Relaxed structures from a DFT study of V on Al's site at the 1/2⟨110⟩ edge dislocation in Al (Fm-3m)

They can include metastable forms and reference structures, such as a clean host or a free molecule. Learned potentials proposed many of the starting structures, and made any amorphous part.

The defect in the dipole's cell (Al743V), relaxed in PBEsol with the first 504 atoms held:
744
Lattice="44.2214 0 0 0.0733 27.8419 2.4589 0 0 9.8355" pbc="T T T"
Al 5.705 1.381 0.748
Al 17.616 1.38 0.744
Al 8.663 1.494 0.717
Al 11.652 1.538 0.703
Al 14.649 1.497 0.713
Al 41.128 0.952 0.814
Al 44.054 1.094 0.795
Al 2.763 1.239 0.775
Al 20.571 1.227 0.774
Al 29.549 7.71 0.784
Al 32.38 7.662 0.786
Al 35.214 7.672 0.785
Al 38.047 7.735 0.78
Al 26.724 7.805 0.781
Al 40.875 7.838 0.775
Al 23.913 7.932 0.781
Al 43.688 7.966 0.775
Al 2.254 8.104 0.787
Al 21.132 8.079 0.795
Al 18.395 8.247 0.841
Al 4.997 8.258 0.827
Al 7.69 8.405 0.917
Al 15.707 8.394 0.939
Al 10.361 8.413 1.019
Al 13.035 8.398 1.031
Al 7.086 3.719 1.524
Al 16.238 3.718 1.517
Al 10.112 3.793 1.476
Al 13.195 3.79 1.47
Al 39.597 3.172 1.621
Al 42.499 3.298 1.605
Al 1.188 3.435 1.587
Al 22.164 3.411 1.589
Al 4.118 3.578 1.564
Al 19.221 3.568 1.561
Al 30.992 10.008 1.591
Al 33.796 9.988 1.591
Al 36.602 10.023 1.591
Al 28.193 10.083 1.593
Al 39.405 10.11 1.591
Al 25.406 10.202 1.598
Al 42.198 10.234 1.595
Al 0.751 10.38 1.605
Al 22.637 10.352 1.61
Al 3.505 10.539 1.625
Al 19.889 10.521 1.634
Al 41.995 17.297 1.618
Al 0.529 17.454 1.637
Al 3.306 17.599 1.646
Al 20.097 17.596 1.641
Al 6.101 17.719 1.649
Al 17.312 17.719 1.646
Al 8.904 17.8 1.65
Al 11.71 17.828 1.65
Al 14.514 17.8 1.649
Al 6.241 10.697 1.658
Al 17.155 10.689 1.668
Al 8.977 10.79 1.696
Al 11.7 10.8 1.716
Al 14.421 10.78 1.704
Al 11.655 6.036 2.095
Al 8.524 6.027 2.199
Al 14.783 6.018 2.173
Al 5.454 5.922 2.335
Al 17.883 5.912 2.322
Al 32.364 5.342 2.441
Al 29.497 5.393 2.436
Al 35.23 5.352 2.439
Al 38.097 5.42 2.431
Al 26.625 5.492 2.425
Al 40.967 5.527 2.42
Al 23.745 5.62 2.411
Al 43.842 5.652 2.407
Al 2.512 5.784 2.388
Al 20.845 5.761 2.386
Al 37.968 12.394 2.403
Al 40.745 12.508 2.413
Al 43.51 12.657 2.426
Al 2.047 12.819 2.445
Al 21.346 12.799 2.448
Al 1.468 26.739 2.443
Al 4.394 26.88 2.424
Al 19.069 26.879 2.423
Al 7.321 27.003 2.404
Al 16.133 27.007 2.401
Al 4.802 12.976 2.467
Al 18.598 12.964 2.473
Al 7.563 13.094 2.491
Al 10.326 13.146 2.512
Al 13.083 13.143 2.515
Al 15.841 13.085 2.497
Al 43.249 19.729 2.456
Al 1.818 19.867 2.466
Al 4.633 19.992 2.464
Al 18.784 19.995 2.46
Al 7.463 20.091 2.46
Al 10.297 20.148 2.455
Al 13.13 20.15 2.454
Al 15.961 20.096 2.456
Al 42.76 26.595 2.463
Al 1.297 1.166 3.244
Al 4.233 1.311 3.221
Al 19.095 1.305 3.219
Al 7.181 1.444 3.191
Al 16.135 1.446 3.186
Al 10.153 1.526 3.166
Al 13.155 1.528 3.164
Al 30.964 7.679 3.245
Al 33.797 7.66 3.245
Al 36.631 7.697 3.241
Al 28.135 7.753 3.241
Al 39.463 7.782 3.236
Al 25.316 7.866 3.239
Al 42.284 7.9 3.233
Al 0.865 8.034 3.237
Al 22.517 8.003 3.244
Al 42.077 14.936 3.246
Al 42.591 1.023 3.263
Al 3.632 8.179 3.261
Al 19.757 8.16 3.271
Al 6.349 8.34 3.325
Al 17.047 8.333 3.343
Al 0.611 15.098 3.266
Al 20.027 15.244 3.281
Al 3.373 15.255 3.282
Al 6.145 15.385 3.292
Al 17.263 15.379 3.293
Al 8.927 15.467 3.3
Al 11.709 15.494 3.305
Al 14.488 15.464 3.302
Al 0.233 22.114 3.297
Al 3.112 22.243 3.283
Al 5.983 22.359 3.272
Al 8.851 22.444 3.263
Al 14.583 22.448 3.261
Al 17.453 22.364 3.269
Al 11.717 22.477 3.258
Al 9.027 8.428 3.433
Al 11.697 8.394 3.499
Al 14.37 8.41 3.452
Al 11.652 3.796 3.923
Al 2.65 3.506 4.036
Al 20.697 3.488 4.035
Al 17.735 3.647 4
Al 5.596 3.651 4.005
Al 8.59 3.769 3.958
Al 14.726 3.768 3.95
Al 32.394 9.991 4.05
Al 35.199 9.999 4.049
Al 38.005 10.061 4.05
Al 38.147 3.118 4.088
Al 41.047 3.233 4.072
Al 23.627 3.337 4.059
Al 43.952 3.366 4.055
Al 29.592 10.04 4.051
Al 26.798 10.138 4.054
Al 40.803 10.168 4.051
Al 24.019 10.274 4.062
Al 43.587 10.305 4.057
Al 21.261 10.434 4.079
Al 2.13 10.458 4.072
Al 4.874 10.62 4.099
Al 18.521 10.609 4.109
Al 15.787 10.747 4.146
Al 7.609 10.757 4.136
Al 43.371 17.377 4.088
Al 1.915 17.529 4.102
Al 4.702 17.663 4.107
Al 18.706 17.662 4.103
Al 7.502 17.765 4.108
Al 10.307 17.821 4.109
Al 13.113 17.821 4.108
Al 15.914 17.766 4.107
Al 42.873 24.327 4.119
Al 1.567 24.467 4.101
Al 4.472 24.598 4.084
Al 18.979 24.6 4.082
Al 7.372 24.71 4.068
Al 16.072 24.715 4.065
Al 10.271 24.779 4.057
Al 13.17 24.782 4.056
Al 10.341 10.801 4.169
Al 13.059 10.794 4.173
Al 10.096 6.039 4.586
Al 13.213 6.032 4.57
Al 6.968 5.985 4.738
Al 16.353 5.978 4.715
Al 19.376 5.836 4.822
Al 3.973 5.853 4.828
Al 11.724 27.094 4.846
Al 33.797 5.339 4.899
Al 28.062 5.438 4.89
Al 30.931 5.361 4.898
Al 36.663 5.38 4.894
Al 39.532 5.47 4.885
Al 25.187 5.554 4.878
Al 42.403 5.588 4.873
Al 1.063 5.718 4.858
Al 22.299 5.689 4.859
Al 39.358 12.445 4.867
Al 42.129 12.58 4.878
Al 0.669 12.738 4.894
Al 22.72 12.714 4.894
Al 3.424 12.899 4.914
Al 19.973 12.884 4.919
Al 6.181 13.042 4.938
Al 17.221 13.032 4.944
Al 0.419 19.799 4.922
Al 3.223 19.931 4.925
Al 6.047 20.046 4.921
Al 17.374 20.05 4.917
Al 8.88 20.126 4.916
Al 14.546 20.129 4.914
Al 11.713 20.156 4.913
Al 41.292 26.522 4.933
Al 44.226 26.667 4.911
Al 2.931 26.811 4.892
Al 20.538 26.804 4.893
Al 5.857 26.946 4.872
Al 17.601 26.947 4.871
Al 8.787 27.05 4.854
Al 14.664 27.054 4.852
Al 8.945 13.128 4.961
Al 14.462 13.121 4.967
Al 11.705 13.151 4.976
Al 8.663 1.494 5.635
Al 11.652 1.538 5.621
Al 14.649 1.497 5.631
Al 41.128 0.952 5.732
Al 44.054 1.094 5.713
Al 2.763 1.239 5.692
Al 20.571 1.227 5.692
Al 5.705 1.381 5.666
Al 17.616 1.38 5.662
Al 29.549 7.71 5.702
Al 32.38 7.662 5.704
Al 35.214 7.672 5.702
Al 38.047 7.735 5.698
Al 26.724 7.805 5.698
Al 40.875 7.838 5.693
Al 23.913 7.932 5.698
Al 43.688 7.966 5.693
Al 2.254 8.104 5.704
Al 21.132 8.079 5.712
Al 4.997 8.258 5.745
Al 40.7 14.858 5.694
Al 43.454 15.017 5.716
Al 1.99 15.178 5.734
Al 21.405 15.164 5.73
Al 4.758 15.325 5.746
Al 18.647 15.317 5.747
Al 1.674 22.179 5.749
Al 4.548 22.304 5.736
Al 18.89 22.308 5.734
Al 7.418 22.407 5.726
Al 16.018 22.412 5.723
Al 10.284 22.468 5.719
Al 13.15 22.47 5.718
Al 18.395 8.247 5.759
Al 7.69 8.405 5.835
Al 7.536 15.433 5.756
Al 15.876 15.428 5.757
Al 10.318 15.488 5.762
Al 13.099 15.486 5.763
Al 43.008 22.048 5.767
Al 10.361 8.413 5.937
Al 13.035 8.397 5.948
Al 15.707 8.394 5.856
Al 7.086 3.719 6.442
Al 16.238 3.718 6.435
Al 10.112 3.792 6.393
Al 13.195 3.789 6.388
Al 39.597 3.172 6.539
Al 42.499 3.298 6.522
Al 1.188 3.435 6.505
Al 22.164 3.411 6.507
Al 4.118 3.578 6.481
Al 19.221 3.568 6.479
Al 30.992 10.008 6.509
Al 33.796 9.988 6.508
Al 36.602 10.023 6.508
Al 28.193 10.083 6.511
Al 39.405 10.11 6.509
Al 25.406 10.202 6.516
Al 42.198 10.234 6.512
Al 0.751 10.38 6.522
Al 22.637 10.352 6.528
Al 3.505 10.539 6.543
Al 41.995 17.297 6.536
Al 5.922 24.658 6.534
Al 17.525 24.662 6.532
Al 8.822 24.752 6.52
Al 11.72 24.79 6.514
Al 14.621 24.756 6.518
Al 19.889 10.521 6.552
Al 6.241 10.697 6.576
Al 17.155 10.689 6.586
Al 8.977 10.79 6.614
Al 11.7 10.8 6.634
Al 14.421 10.78 6.622
Al 0.529 17.454 6.555
Al 3.306 17.599 6.564
Al 20.097 17.596 6.559
Al 6.101 17.719 6.567
Al 17.312 17.719 6.564
Al 8.904 17.8 6.567
Al 11.71 17.828 6.567
Al 14.514 17.8 6.566
Al 0.112 24.398 6.568
Al 3.02 24.534 6.551
Al 11.655 6.036 7.013
Al 8.525 6.027 7.116
Al 14.782 6.018 7.09
Al 17.883 5.912 7.24
Al 38.097 5.42 7.349
Al 26.625 5.492 7.343
Al 40.967 5.527 7.338
Al 23.745 5.62 7.328
Al 43.842 5.652 7.325
Al 2.512 5.784 7.306
Al 20.845 5.761 7.304
Al 5.454 5.922 7.253
Al 37.968 12.394 7.321
Al 40.745 12.508 7.331
Al 43.51 12.657 7.344
Al 4.394 26.88 7.342
Al 19.069 26.879 7.341
Al 7.321 27.003 7.321
Al 16.133 27.007 7.319
Al 10.255 27.081 7.307
Al 13.195 27.084 7.307
Al 32.364 5.342 7.358
Al 29.497 5.393 7.354
Al 35.23 5.352 7.356
Al 2.047 12.819 7.362
Al 21.346 12.799 7.365
Al 4.802 12.976 7.385
Al 18.598 12.964 7.391
Al 7.563 13.094 7.408
Al 10.326 13.146 7.43
Al 13.083 13.143 7.433
Al 15.841 13.085 7.415
Al 43.249 19.729 7.374
Al 1.818 19.867 7.383
Al 4.633 19.992 7.382
Al 18.784 19.995 7.377
Al 7.463 20.091 7.377
Al 10.297 20.148 7.373
Al 13.13 20.15 7.372
Al 15.961 20.096 7.374
Al 42.76 26.595 7.38
Al 1.468 26.739 7.361
Al 4.233 1.311 8.139
Al 19.095 1.305 8.136
Al 7.181 1.444 8.108
Al 16.135 1.446 8.104
Al 10.153 1.526 8.083
Al 13.154 1.528 8.081
Al 42.591 1.023 8.18
Al 1.297 1.166 8.161
Al 30.964 7.68 8.162
Al 33.797 7.66 8.162
Al 36.631 7.697 8.159
Al 28.135 7.753 8.158
Al 39.463 7.782 8.153
Al 25.316 7.866 8.156
Al 42.284 7.9 8.15
Al 0.865 8.034 8.155
Al 22.518 8.003 8.161
Al 3.632 8.179 8.178
Al 19.757 8.159 8.188
Al 6.349 8.34 8.242
Al 42.077 14.936 8.164
Al 0.611 15.098 8.184
Al 20.027 15.244 8.198
Al 3.373 15.255 8.199
Al 6.145 15.385 8.21
Al 17.263 15.379 8.211
Al 8.927 15.467 8.218
Al 11.709 15.494 8.223
Al 14.488 15.464 8.22
Al 0.233 22.114 8.215
Al 3.112 22.243 8.201
Al 5.983 22.359 8.19
Al 8.851 22.444 8.18
Al 14.583 22.448 8.178
Al 17.453 22.364 8.187
Al 11.717 22.477 8.176
Al 17.047 8.334 8.26
Al 9.026 8.428 8.35
Al 11.697 8.394 8.416
Al 14.37 8.41 8.369
Al 11.652 3.796 8.841
Al 17.735 3.647 8.917
Al 5.597 3.651 8.922
Al 8.59 3.769 8.875
Al 14.726 3.768 8.867
Al 38.147 3.118 9.005
Al 41.047 3.233 8.989
Al 23.627 3.337 8.976
Al 43.952 3.366 8.972
Al 2.649 3.506 8.953
Al 20.697 3.488 8.953
Al 29.592 10.04 8.968
Al 32.394 9.991 8.967
Al 35.199 9.999 8.967
Al 26.798 10.138 8.971
Al 38.005 10.061 8.967
Al 40.803 10.168 8.969
Al 24.019 10.274 8.979
Al 43.587 10.305 8.975
Al 21.261 10.434 8.996
Al 2.13 10.458 8.99
Al 4.874 10.62 9.017
Al 18.522 10.609 9.026
Al 43.371 17.377 9.005
Al 1.915 17.529 9.019
Al 4.702 17.663 9.024
Al 18.706 17.662 9.021
Al 7.502 17.765 9.025
Al 10.307 17.821 9.026
Al 13.113 17.821 9.025
Al 15.914 17.766 9.024
Al 42.874 24.327 9.037
Al 1.567 24.467 9.018
Al 4.472 24.598 9.001
Al 18.979 24.6 8.999
Al 7.372 24.71 8.985
Al 16.072 24.715 8.983
Al 10.271 24.779 8.975
Al 13.17 24.782 8.974
Al 15.787 10.747 9.063
Al 7.609 10.757 9.053
Al 10.341 10.801 9.086
Al 13.059 10.794 9.09
Al 10.095 6.039 9.503
Al 13.213 6.032 9.488
Al 16.352 5.978 9.631
Al 19.376 5.836 9.739
Al 3.973 5.853 9.745
Al 6.968 5.985 9.654
Al 33.797 5.339 9.816
Al 28.062 5.438 9.807
Al 30.931 5.361 9.815
Al 36.663 5.38 9.811
Al 39.532 5.47 9.802
Al 25.187 5.554 9.795
Al 42.403 5.588 9.79
Al 1.063 5.718 9.775
Al 22.299 5.689 9.777
Al 39.358 12.445 9.784
Al 42.129 12.58 9.795
Al 0.669 12.738 9.811
Al 22.72 12.714 9.812
Al 3.424 12.899 9.832
Al 19.973 12.884 9.837
Al 0.419 19.799 9.839
Al 3.223 19.932 9.842
Al 6.047 20.046 9.838
Al 17.374 20.05 9.834
Al 8.88 20.126 9.833
Al 14.546 20.129 9.831
Al 11.713 20.156 9.83
Al 44.226 26.667 9.828
Al 2.931 26.811 9.81
Al 20.538 26.804 9.81
Al 5.857 26.946 9.79
Al 17.601 26.948 9.788
Al 8.787 27.05 9.771
Al 11.724 27.094 9.764
Al 14.664 27.054 9.77
Al 6.181 13.042 9.855
Al 17.221 13.032 9.861
Al 8.945 13.128 9.878
Al 14.462 13.122 9.884
Al 11.705 13.151 9.893
Al 41.292 26.522 9.85
Al 40.7 14.858 10.611
Al 43.454 15.017 10.633
Al 21.405 15.164 10.648
Al 7.418 22.407 10.643
Al 16.018 22.412 10.64
Al 10.284 22.468 10.636
Al 13.15 22.47 10.635
Al 1.99 15.178 10.651
Al 4.758 15.325 10.664
Al 18.647 15.317 10.664
Al 7.536 15.433 10.673
Al 15.876 15.428 10.674
Al 10.318 15.488 10.68
Al 13.099 15.486 10.681
Al 43.008 22.048 10.684
Al 1.674 22.179 10.666
Al 4.548 22.304 10.654
Al 18.89 22.308 10.651
Al 17.525 24.662 11.449
Al 8.822 24.751 11.437
Al 11.72 24.79 11.431
Al 14.621 24.756 11.435
Al 0.112 24.398 11.485
Al 3.02 24.534 11.468
Al 5.922 24.658 11.452
Al 10.255 27.081 12.225
Al 13.195 27.084 12.224
Al 38.197 0.818 0.838
Al 26.463 0.904 0.831
Al 23.525 1.058 0.801
Al 32.336 0.734 0.873
Al 35.268 0.735 0.857
Al 29.39 0.796 0.864
Al 33.779 17.047 1.518
Al 36.507 17.047 1.534
Al 31.071 17.085 1.537
Al 33.803 3.032 1.649
Al 27.992 3.139 1.635
Al 30.898 3.056 1.648
Al 36.699 3.071 1.639
Al 25.086 3.261 1.614
Al 28.351 17.135 1.553
Al 39.253 17.134 1.581
Al 25.609 17.26 1.584
Al 22.864 17.443 1.62
Al 32.4 19.507 2.133
Al 35.097 19.448 2.172
Al 29.755 19.509 2.232
Al 37.79 19.425 2.314
Al 27.067 19.522 2.349
Al 32.406 12.329 2.39
Al 35.186 12.337 2.393
Al 29.63 12.377 2.396
Al 26.857 12.48 2.406
Al 24.097 12.63 2.424
Al 40.495 19.576 2.415
Al 24.362 19.718 2.428
Al 22.014 26.723 2.447
Al 21.59 19.869 2.454
Al 33.871 26.271 2.549
Al 36.855 26.316 2.529
Al 27.933 26.396 2.518
Al 39.818 26.449 2.489
Al 24.975 26.545 2.482
Al 30.89 26.322 2.576
Al 22.051 1.141 3.247
Al 31.039 14.699 3.179
Al 33.795 14.674 3.174
Al 36.551 14.707 3.192
Al 28.284 14.768 3.2
Al 39.318 14.791 3.221
Al 25.531 14.91 3.225
Al 33.808 0.737 3.327
Al 30.861 0.766 3.336
Al 36.734 0.771 3.307
Al 27.923 0.853 3.31
Al 39.663 0.881 3.283
Al 24.994 0.981 3.276
Al 22.781 15.078 3.256
Al 41.543 21.979 3.321
Al 23.243 22.109 3.312
Al 20.339 22.246 3.282
Al 38.551 21.84 3.409
Al 26.233 21.945 3.352
Al 35.37 21.795 3.542
Al 29.363 21.869 3.484
Al 32.214 21.817 3.551
Al 32.431 17.03 3.978
Al 35.137 17.048 3.973
Al 29.708 17.066 3.994
Al 37.875 17.082 4.016
Al 26.979 17.185 4.029
Al 32.351 3.034 4.11
Al 35.254 3.045 4.105
Al 29.445 3.09 4.103
Al 26.538 3.198 4.085
Al 40.619 17.215 4.061
Al 24.239 17.355 4.063
Al 21.484 17.525 4.09
Al 24.873 24.283 4.125
Al 21.903 24.459 4.107
Al 33.815 24.02 4.248
Al 36.915 24.041 4.183
Al 27.875 24.133 4.188
Al 39.928 24.179 4.151
Al 30.842 24.111 4.339
Al 33.758 19.473 4.594
Al 31.101 19.393 4.685
Al 36.44 19.416 4.693
Al 28.435 19.494 4.739
Al 39.134 19.494 4.829
Al 33.793 12.328 4.85
Al 28.244 12.426 4.861
Al 31.018 12.353 4.853
Al 36.577 12.361 4.856
Al 25.475 12.551 4.873
Al 25.734 19.627 4.859
Al 41.864 19.655 4.899
Al 22.984 19.796 4.901
Al 20.191 19.936 4.917
Al 23.492 26.634 4.922
Al 32.392 26.321 5.045
Al 35.369 26.285 4.993
Al 29.395 26.377 5.028
Al 38.341 26.375 4.966
Al 26.451 26.47 4.958
Al 29.662 14.731 5.648
Al 32.417 14.685 5.633
Al 35.172 14.685 5.637
Al 23.523 1.061 5.721
Al 37.936 14.738 5.663
Al 26.905 14.829 5.671
Al 24.155 14.992 5.7
Al 32.331 0.738 5.794
Al 35.274 0.745 5.781
Al 29.393 0.799 5.785
Al 38.2 0.823 5.755
Al 26.459 0.91 5.754
Al 40.068 21.907 5.81
Al 24.713 22.031 5.792
Al 21.782 22.179 5.752
Al 36.996 21.794 5.938
Al 27.72 21.882 5.883
Al 30.812 21.804 6.027
Al 33.86 21.792 6.05
Al 31.072 17.041 6.441
Al 33.788 17.036 6.438
Al 25.086 3.261 6.534
Al 36.508 17.044 6.452
Al 28.343 17.111 6.472
Al 39.25 17.134 6.497
Al 25.607 17.265 6.504
Al 22.862 17.443 6.536
Al 33.8 3.03 6.568
Al 27.994 3.139 6.554
Al 30.899 3.054 6.568
Al 36.699 3.073 6.558
Al 38.433 24.104 6.628
Al 26.336 24.208 6.617
Al 41.406 24.253 6.591
Al 23.378 24.376 6.578
Al 20.439 24.531 6.553
Al 35.416 24.024 6.676
Al 29.33 24.077 6.746
Al 32.356 24.044 6.78
Al 35.134 19.419 7.098
Al 32.448 19.451 7.093
Al 29.755 19.423 7.154
Al 37.806 19.421 7.228
Al 32.404 12.331 7.31
Al 35.183 12.338 7.31
Al 29.63 12.379 7.315
Al 26.858 12.483 7.325
Al 24.095 12.627 7.34
Al 27.079 19.533 7.279
Al 40.5 19.575 7.332
Al 24.361 19.713 7.345
Al 21.588 19.866 7.37
Al 36.866 26.331 7.441
Al 27.916 26.414 7.449
Al 39.819 26.446 7.409
Al 24.965 26.557 7.397
Al 22.014 26.72 7.368
Al 30.887 26.324 7.49
Al 33.894 26.302 7.476
Al 31.04 14.698 8.102
Al 33.791 14.679 8.09
Al 36.556 14.697 8.107
Al 28.285 14.771 8.118
Al 39.32 14.788 8.138
Al 25.527 14.902 8.144
Al 30.86 0.744 8.248
Al 33.8 0.724 8.248
Al 27.93 0.841 8.228
Al 36.739 0.775 8.231
Al 39.664 0.883 8.202
Al 24.992 0.982 8.197
Al 22.049 1.143 8.165
Al 22.78 15.079 8.172
Al 41.545 21.979 8.242
Al 23.242 22.103 8.219
Al 20.339 22.246 8.202
Al 38.56 21.839 8.315
Al 26.257 21.944 8.322
Al 29.36 21.81 8.497
Al 35.371 21.773 8.505
Al 32.32 21.796 8.571
Al 32.424 17.047 8.902
Al 35.148 17.021 8.899
Al 29.712 17.089 8.919
Al 37.884 17.071 8.935
Al 26.968 17.166 8.946
Al 32.348 3.03 9.029
Al 35.249 3.042 9.022
Al 29.448 3.086 9.022
Al 26.542 3.194 9.002
Al 40.623 17.212 8.977
Al 24.233 17.352 8.981
Al 21.481 17.521 9.01
Al 21.907 24.455 9.022
Al 36.927 24.043 9.114
Al 27.817 24.136 9.112
Al 39.926 24.177 9.064
Al 24.856 24.288 9.055
Al 30.845 24.018 9.226
Al 33.913 24.056 9.162
Al 33.81 19.407 9.529
Al 36.473 19.399 9.621
Al 31.097 19.489 9.553
Al 28.418 19.45 9.676
Al 33.792 12.33 9.768
Al 28.246 12.425 9.779
Al 31.017 12.351 9.773
Al 36.575 12.36 9.774
Al 25.476 12.552 9.789
Al 39.147 19.49 9.751
Al 25.726 19.622 9.771
Al 41.869 19.656 9.817
Al 22.977 19.788 9.819
Al 20.191 19.936 9.836
Al 23.496 26.635 9.841
Al 29.405 26.338 9.922
Al 32.382 26.285 9.937
Al 35.388 26.302 9.926
Al 38.338 26.377 9.884
Al 26.442 26.475 9.881
Al 29.663 14.748 10.568
Al 32.415 14.697 10.554
Al 35.169 14.686 10.558
Al 37.935 14.739 10.586
Al 26.907 14.832 10.591
Al 24.152 14.988 10.616
Al 40.067 21.909 10.728
Al 24.701 22.024 10.702
Al 21.787 22.178 10.67
V 30.823 21.778 10.928
Al 37.017 21.797 10.857
Al 27.887 21.866 10.854
Al 33.741 21.791 10.952
Al 26.378 24.18 11.527
Al 41.401 24.253 11.508
Al 23.376 24.379 11.499
Al 20.444 24.53 11.469
Al 32.277 24.009 11.631
Al 35.369 23.997 11.597
Al 29.411 24.052 11.6
Al 38.439 24.11 11.55
